Relaxed structures: P-4m2 InGaSb2(112) [zincblende (110)] on R-3m Cs2O(0001)

3 cells of InGaSb2(112) on 11 of Cs2O(0001), with [20-1] along [41-50]; the film is strained by +1.5% and −4.1% in the plane and +1.5% along its normal. The learned potential PET-MAD placed the film on the substrate, for up to three pairs of terminations. DFT then relaxed up to 6 Å on each side of the interface, with the rest of the substrate held and the rest of the film rigid, and the same atoms of each slab alone.

The interface (66 Cs, 30 Ga, 30 In, 33 O and 60 Sb atoms), relaxed in r2SCAN+rVV10:
219
Lattice="-2.0773 10.7941 0 -14.5413 -3.598 0 0 0 53.76" pbc="T T F"
Cs -14.536 -3.596 6.83
Cs -12.458 0.002 6.83
Cs -8.304 0.002 6.83
Cs -4.149 0.002 6.83
Cs -14.536 3.6 6.83
Cs -10.381 3.6 6.83
Cs -6.226 3.6 6.83
Cs -2.072 3.6 6.83
Cs -12.458 7.198 6.83
Cs -8.304 7.198 6.83
Cs -4.149 7.198 6.83
O -14.543 -1.184 8.381
O -10.388 -1.184 8.381
O -6.233 -1.184 8.381
O -12.465 2.414 8.381
O -8.311 2.414 8.381
O -4.156 2.414 8.381
O -14.543 6.012 8.381
O -10.388 6.012 8.381
O -6.233 6.012 8.381
O -2.079 6.012 8.381
O -4.156 9.61 8.381
Cs -12.457 -2.397 9.848
Cs -14.534 1.201 9.848
Cs -10.379 1.201 9.848
Cs -6.225 1.201 9.848
Cs -2.07 1.201 9.848
Cs -12.457 4.799 9.848
Cs -8.302 4.799 9.848
Cs -4.147 4.799 9.848
Cs -10.379 8.397 9.848
Cs -6.225 8.397 9.848
Cs -2.07 8.397 9.848
Cs -14.541 -1.199 13.163
Cs -10.387 -1.199 13.163
Cs -6.232 -1.199 13.163
Cs -12.464 2.399 13.163
Cs -8.309 2.399 13.163
Cs -4.155 2.399 13.163
Cs -14.541 5.997 13.163
Cs -10.387 5.997 13.163
Cs -6.232 5.997 13.163
Cs -2.077 5.997 13.163
Cs -4.155 9.595 13.163
O -12.464 -2.399 14.68
O -14.541 1.199 14.68
O -10.387 1.199 14.68
O -6.232 1.199 14.68
O -2.077 1.199 14.68
O -12.464 4.797 14.68
O -8.309 4.797 14.68
O -4.155 4.797 14.68
O -10.387 8.395 14.68
O -6.232 8.395 14.68
O -2.077 8.395 14.68
Cs -12.464 0 16.197
Cs -8.309 0 16.197
Cs -4.155 0 16.197
Cs 0 0 16.197
Cs -14.541 3.598 16.197
Cs -10.387 3.598 16.197
Cs -6.232 3.598 16.197
Cs -2.077 3.598 16.197
Cs -12.464 7.196 16.197
Cs -8.309 7.196 16.197
Cs -4.155 7.196 16.197
Cs -12.392 -2.405 19.415
Cs -14.546 1.219 19.448
Cs -10.319 1.207 19.426
Cs -2.048 8.401 19.423
Cs -6.208 1.2 19.516
Cs -2.112 1.257 19.465
Cs -12.451 4.806 19.459
Cs -8.252 4.846 19.475
Cs -4.148 4.796 19.48
Cs -10.345 8.378 19.507
Cs -6.237 8.459 19.499
O -14.486 -3.54 20.781
O -12.412 0.026 20.797
O -10.334 3.631 20.831
O -8.29 -0.023 20.939
O -14.534 3.59 20.91
O -6.196 3.617 20.944
O -2.076 3.616 20.94
O -12.428 7.151 20.945
O -4.13 7.243 20.851
O -4.156 0.057 20.979
O -8.275 7.232 20.962
Cs -10.379 -1.225 22.445
Cs -14.468 -1.147 22.418
Cs -12.369 2.388 22.437
Cs -4.055 9.706 22.42
Cs -8.285 2.422 22.466
Cs -14.536 5.981 22.474
Cs -10.324 5.96 22.536
Cs -2.086 6.033 22.475
Cs -6.173 6.072 22.501
Cs -6.202 -1.18 22.606
Cs -4.14 2.436 22.601
Sb -8.939 0.235 25.76
Sb -14.498 2.64 25.768
Sb -5.529 8.599 25.767
Sb -1.563 1.665 25.917
Sb -7.067 4.087 25.92
Sb -12.618 6.505 25.929
In -1.946 4.395 26.525
In -10.934 -1.575 26.566
In -7.504 6.784 26.57
Ga -3.67 0.275 26.689
Ga -9.179 2.698 26.685
Ga -14.739 5.111 26.684
In -13.31 1.922 28.248
In -4.317 7.896 28.243
In -7.773 -0.486 28.255
Ga -0.477 1.35 28.349
Sb -5.471 1.12 28.375
Sb -11.001 3.523 28.363
Ga -6.003 3.745 28.359
Ga -11.554 6.144 28.361
Sb -2.019 9.521 28.365
Sb -12.77 -0.837 28.507
Sb -3.751 5.144 28.501
Sb -9.312 7.551 28.521
Sb -1.816 2.004 30.566
Sb -7.356 4.4 30.566
Sb -12.904 6.798 30.569
Ga -11.354 -1.376 30.7
Sb -9.101 0.025 30.698
In -4.085 0.375 30.697
Sb -14.634 2.427 30.696
In -9.628 2.776 30.695
Ga -2.345 4.622 30.703
In -15.176 5.175 30.691
Ga -7.883 7.019 30.706
Sb -5.631 8.418 30.695
Sb -12.73 -0.703 32.861
Ga -7.743 -0.488 32.942
In -0.478 1.303 32.937
Ga -13.283 1.911 32.942
In -6.018 3.701 32.937
Sb -3.728 5.294 32.861
In -11.557 6.1 32.937
Sb -9.268 7.692 32.861
Ga -4.281 7.907 32.942
Sb -5.513 0.945 33.018
Sb -11.053 3.344 33.018
Sb -2.051 9.341 33.018
Sb -9.109 0.163 35.135
Sb -14.648 2.561 35.135
Sb -5.646 8.558 35.135
In -11.398 -1.43 35.212
Ga -4.122 0.377 35.217
Ga -9.662 2.776 35.217
In -2.397 4.567 35.212
Ga -15.201 5.175 35.217
In -7.936 6.966 35.212
Sb -1.892 1.811 35.293
Sb -7.432 4.21 35.293
Sb -12.971 6.608 35.293
Sb -5.487 1.028 37.41
Sb -11.027 3.427 37.41
Sb -2.025 9.424 37.41
In -7.777 -0.564 37.487
Ga -0.501 1.243 37.492
In -13.317 1.835 37.487
Ga -6.04 3.642 37.492
Ga -11.58 6.04 37.492
In -4.315 7.831 37.487
Sb -12.812 -0.922 37.568
Sb -3.81 5.075 37.568
Sb -9.35 7.474 37.568
Sb -1.866 1.894 39.685
Sb -7.405 4.292 39.685
Sb -12.945 6.691 39.685
Ga -11.421 -1.49 39.767
Sb -9.191 -0.056 39.843
In -4.156 0.301 39.761
Sb -14.73 2.343 39.843
In -9.695 2.7 39.761
Ga -2.419 4.507 39.767
In -15.235 5.099 39.761
Ga -7.959 6.906 39.767
Sb -5.729 8.339 39.843
Sb -12.786 -0.839 41.96
Ga -7.799 -0.624 42.041
In -0.534 1.167 42.036
Ga -13.339 1.775 42.041
In -6.074 3.566 42.036
Sb -3.784 5.158 41.96
In -11.614 5.964 42.036
Sb -9.324 7.557 41.96
Ga -4.337 7.771 42.041
Sb -5.569 0.81 42.118
Sb -11.109 3.208 42.118
Sb -2.107 9.205 42.118
Sb -9.187 0.058 44.201
Sb -14.727 2.457 44.201
Sb -5.725 8.454 44.201
Sb -1.987 1.721 44.348
Sb -7.527 4.119 44.348
Sb -13.066 6.518 44.348
In -11.52 -1.504 44.41
Ga -4.212 0.269 44.372
Ga -9.751 2.668 44.372
In -2.518 4.492 44.41
Ga -15.291 5.067 44.372
In -8.058 6.891 44.41
Ga -14.686 -2.653 46.044
Ga -5.684 3.344 46.044
Ga -11.224 5.743 46.044
In -7.377 -0.82 46.122
In -12.917 1.579 46.122
In -3.915 7.576 46.122
Sb -5.216 0.848 46.783
Sb -10.755 3.247 46.783
Sb -16.295 5.646 46.783
Sb -12.755 -1.105 46.95
Sb -3.754 4.891 46.95
Sb -9.293 7.29 46.95

The strained slab of P-4m2 InGaSb2(112) [zincblende (110)] alone (30 Ga, 30 In and 60 Sb atoms), relaxed in r2SCAN+rVV10:
120
Lattice="-2.0773 10.7941 0 -14.5413 -3.598 0 0 0 34.56" pbc="T T F"
Sb -8.928 0.234 6.673
Sb -14.467 2.633 6.673
Sb -5.465 8.63 6.674
Sb -1.525 1.699 6.855
Sb -7.065 4.097 6.855
Sb -12.604 6.495 6.855
In -10.906 -1.582 7.498
In -1.904 4.415 7.498
In -7.444 6.814 7.498
Ga -3.647 0.304 7.606
Ga -9.187 2.702 7.606
Ga -14.726 5.101 7.606
In -7.759 -0.463 9.169
In -13.298 1.936 9.169
In -4.297 7.933 9.17
Sb -5.452 1.139 9.316
Ga -0.46 1.363 9.281
Sb -10.991 3.538 9.316
Ga -6 3.762 9.281
Ga -11.54 6.161 9.281
Sb -1.989 9.534 9.316
Sb -12.752 -0.827 9.442
Sb -3.75 5.17 9.442
Sb -9.289 7.569 9.443
Sb -1.799 2.008 11.508
Sb -7.339 4.406 11.508
Sb -12.878 6.805 11.508
Ga -11.337 -1.369 11.633
Sb -9.079 0.026 11.633
In -4.069 0.378 11.631
Sb -14.619 2.424 11.633
In -9.609 2.776 11.631
Ga -2.336 4.628 11.633
In -15.149 5.175 11.632
Ga -7.875 7.026 11.633
Sb -5.617 8.421 11.633
Sb -12.712 -0.704 13.794
Sb -3.71 5.293 13.794
Sb -9.25 7.692 13.794
Ga -7.725 -0.489 13.876
In -0.46 1.302 13.871
Ga -13.265 1.91 13.876
In -6 3.701 13.871
In -11.539 6.099 13.871
Ga -4.263 7.907 13.876
Sb -5.495 0.945 13.952
Sb -11.035 3.343 13.952
Sb -2.033 9.34 13.952
In -11.38 -1.431 16.146
Sb -9.091 0.162 16.069
Sb -14.63 2.56 16.069
In -2.379 4.566 16.146
In -7.918 6.965 16.146
Sb -5.628 8.557 16.069
Ga -4.104 0.377 16.151
Sb -1.874 1.81 16.227
Ga -9.644 2.775 16.151
Sb -7.414 4.209 16.227
Ga -15.183 5.174 16.151
Sb -12.953 6.607 16.227
Sb -5.469 1.027 18.344
Sb -11.009 3.426 18.344
Sb -2.007 9.423 18.344
In -7.759 -0.565 18.421
Ga -0.483 1.242 18.426
In -13.299 1.834 18.421
Ga -6.022 3.641 18.426
Ga -11.562 6.04 18.426
In -4.297 7.83 18.421
Sb -12.794 -0.922 18.502
Sb -3.792 5.074 18.502
Sb -9.332 7.473 18.502
Sb -1.848 1.893 20.619
Sb -7.388 4.292 20.619
Sb -12.927 6.69 20.619
Ga -11.403 -1.49 20.7
In -4.138 0.3 20.695
In -9.677 2.699 20.695
Ga -2.401 4.506 20.7
In -15.217 5.098 20.695
Ga -7.941 6.905 20.7
Sb -9.173 -0.057 20.777
Sb -14.712 2.342 20.777
Sb -5.711 8.339 20.777
Sb -12.768 -0.84 22.894
Sb -3.766 5.157 22.894
Sb -9.306 7.556 22.894
Ga -7.782 -0.625 22.975
In -0.516 1.166 22.97
Ga -13.321 1.774 22.975
In -6.056 3.565 22.97
In -11.595 5.963 22.97
Ga -4.319 7.771 22.975
Sb -5.551 0.809 23.052
Sb -11.091 3.207 23.052
Sb -2.089 9.204 23.052
Sb -9.169 0.058 25.135
Sb -14.709 2.456 25.135
Sb -5.707 8.453 25.135
In -11.502 -1.505 25.344
Ga -4.194 0.269 25.306
Sb -1.969 1.72 25.282
Ga -9.733 2.667 25.306
Sb -7.509 4.119 25.282
In -2.5 4.492 25.344
Ga -15.273 5.066 25.306
Sb -13.048 6.517 25.282
In -8.04 6.89 25.344
Ga -14.668 -2.654 26.978
Ga -5.666 3.343 26.978
Ga -11.206 5.742 26.978
In -7.359 -0.821 27.056
In -12.899 1.578 27.056
In -3.897 7.575 27.056
Sb -5.198 0.847 27.717
Sb -10.737 3.246 27.717
Sb -16.277 5.645 27.717
Sb -12.738 -1.106 27.884
Sb -3.736 4.891 27.884
Sb -9.275 7.289 27.884
